Relaxed crystal structures

Na3CeF7 (Cm), relaxed in r2SCAN:
{"group": "Cm", "cell": {"a": 8.168, "b": 7.463, "c": 6.908, "beta": 128.84}, "sites": [["Na", "2a", 0, 0, 0], ["Na", "4b", -0.0076, 0.2747, 0.5599], ["Ce", "2a", 0.4551, 0, 0.0039], ["F", "2a", 0.1029, 0, 0.7617], ["F", "2a", 0.3942, 0, 0.2773], ["F", "2a", 0.655, 0, 0.883], ["F", "4b", 0.1473, 0.2757, 0.244], ["F", "4b", 0.3399, 0.2353, 0.7522]]}

NaYb2F5 (Pbam), relaxed in r2SCAN:
{"group": "Pbam", "cell": {"a": 9.882, "b": 6.126, "c": 3.4}, "sites": [["Na", "2a", 0, 0, 0], ["Yb", "4h", 0.3256, 0.0232, 0.5], ["F", "2c", 0, 0.5, 0], ["F", "4g", 0.2994, 0.3116, 0], ["F", "4h", 0.107, 0.1642, 0.5]]}

NaLu2NF4 (C2/c), relaxed in r2SCAN:
{"group": "C2/c", "cell": {"a": 15.384, "b": 5.306, "c": 5.622, "beta": 87.15}, "sites": [["Na", "4d", 0.25, 0.25, 0.5], ["Lu", "8f", 0.0848, 0.1829, -0.0255], ["N", "4e", 0, 0.0291, 0.25], ["F", "8f", 0.1836, 0.0318, 0.2274], ["F", "8f", 0.1083, 0.5514, 0.1506]]}

Na3Tl3Pb2F10 (C2/m), relaxed in r2SCAN:
{"group": "C2/m", "cell": {"a": 18.873, "b": 3.549, "c": 10.363, "beta": 121.38}, "sites": [["Na", "2a", 0, 0, 0], ["Na", "4i", 0.4128, 0, 0.1376], ["Tl", "2c", 0, 0, 0.5], ["Tl", "4i", 0.6292, 0, 0.3651], ["Pb", "4i", 0.7522, 0, 0.1896], ["F", "4i", 0.5977, 0, 0.0903], ["F", "4i", 1.0007, 0, 0.2248], ["F", "4i", 0.3744, 0, 0.3083], ["F", "4i", 0.813, 0, 0.0128], ["F", "4i", 0.2248, 0, 0.3315]]}

Na3Tl2Pb2F9 (C2/m), relaxed in r2SCAN:
{"group": "C2/m", "cell": {"a": 19.132, "b": 3.596, "c": 10.295, "beta": 129.63}, "sites": [["Na", "2a", 0, 0, 0], ["Na", "4i", 0.6758, 0, 0.1507], ["Tl", "4i", 0.6191, 0, 0.4017], ["Pb", "4i", 0.3663, 0, 0.2084], ["F", "4i", 0.4684, 0, 0.1057], ["F", "4i", 0.1458, 0, 0.2502], ["F", "4i", 0.8276, 0, 0.3057], ["F", "4i", 0.1998, 0, 0.028], ["F", "2d", 0, 0.5, 0.5]]}

NaLu2HF6 (Cm), relaxed in r2SCAN:
{"group": "Cm", "cell": {"a": 12.094, "b": 3.405, "c": 5.856, "beta": 104.64}, "sites": [["Na", "2a", 0, 0, 0], ["Lu", "2a", 0.8272, 0, 0.3128], ["Lu", "2a", 0.1802, 0, 0.7213], ["F", "2a", 0.4227, 0, 0.191], ["F", "2a", 0.5902, 0, 0.8515], ["F", "2a", -0.0015, 0, 0.537], ["F", "2a", 0.8022, 0, 0.8944], ["F", "2a", 0.2092, 0, 0.1308], ["F", "2a", 0.6724, 0, 0.465], ["H", "2a", 0.325, 0, 0.5519]]}

NaTlZn2F6 (Pmc21), relaxed in r2SCAN:
{"group": "Pmc2_1", "cell": {"a": 8.064, "b": 5.67, "c": 5.719}, "sites": [["Na", "2a", 0, 0.758, 0.03], ["Tl", "2b", 0.5, 0.755, 0.9717], ["Zn", "4c", 0.2411, 0.252, -0.0172], ["F", "2a", 0, 0.8242, 0.4592], ["F", "2b", 0.5, 0.7307, 0.4762], ["F", "4c", 0.2025, 0.4782, 0.2519], ["F", "4c", 0.2575, 0.0249, 0.7049]]}

NaAgLuF5 (Pmc21), relaxed in r2SCAN:
{"group": "Pmc2_1", "cell": {"a": 3.304, "b": 6.301, "c": 9.95}, "sites": [["Na", "2a", 0, 0.7367, 0], ["Lu", "2b", 0.5, 0.7552, 0.3274], ["Ag", "2b", 0.5, 0.2553, 0.1787], ["F", "2a", 0, 0.7106, 0.4847], ["F", "2a", 0, 0.0054, 0.33], ["F", "2a", 0, 0.6034, 0.2154], ["F", "2b", 0.5, 0.8949, 0.1231], ["F", "2b", 0.5, 0.42, 0.3853]]}

NaAgLuF5 (Pm), relaxed in r2SCAN:
{"group": "Pm", "cell": {"a": 5.814, "b": 3.296, "c": 6.274, "beta": 116}, "sites": [["Lu", "1a", 0, 0, 0], ["F", "1b", 0.2515, 0.5, -0.0027], ["F", "1b", 0.9351, 0.5, 0.2152], ["F", "1b", 0.7116, 0.5, 0.795], ["F", "1a", 0.322, 0, 0.3643], ["F", "1a", 0.9965, 0, 0.6493], ["Ag", "1b", 0.6458, 0.5, 0.3808], ["Na", "1b", 0.2533, 0.5, 0.6033]]}

NaAgLuF5 (C2221), relaxed in r2SCAN:
{"group": "C222_1", "cell": {"a": 6.497, "b": 9.966, "c": 6.961}, "sites": [["Na", "4b", 0, 0.1384, 0.25], ["Ag", "4b", 0, 0.8297, 0.25], ["Lu", "4a", 0.4224, 0, 0], ["F", "4a", 0.0867, 0, 0], ["F", "8c", 0.1053, 0.2879, 0.4714], ["F", "8c", 0.184, 0.4808, 0.8031]]}

NaAg2BiF6 (P21/c), relaxed in r2SCAN:
{"group": "P2_1/n", "cell": {"a": 5.893, "b": 6.097, "c": 8.502, "beta": 92.1}, "sites": [["Bi", "2a", 0, 0, 0], ["Na", "2d", 0, 0, 0.5], ["Ag", "4e", 0.526, 0.9336, 0.2452], ["F", "4e", 0.1337, 0.066, 0.2504], ["F", "4e", 0.6876, 0.1907, 0.0632], ["F", "4e", 0.1903, 0.3012, 0.9209]]}
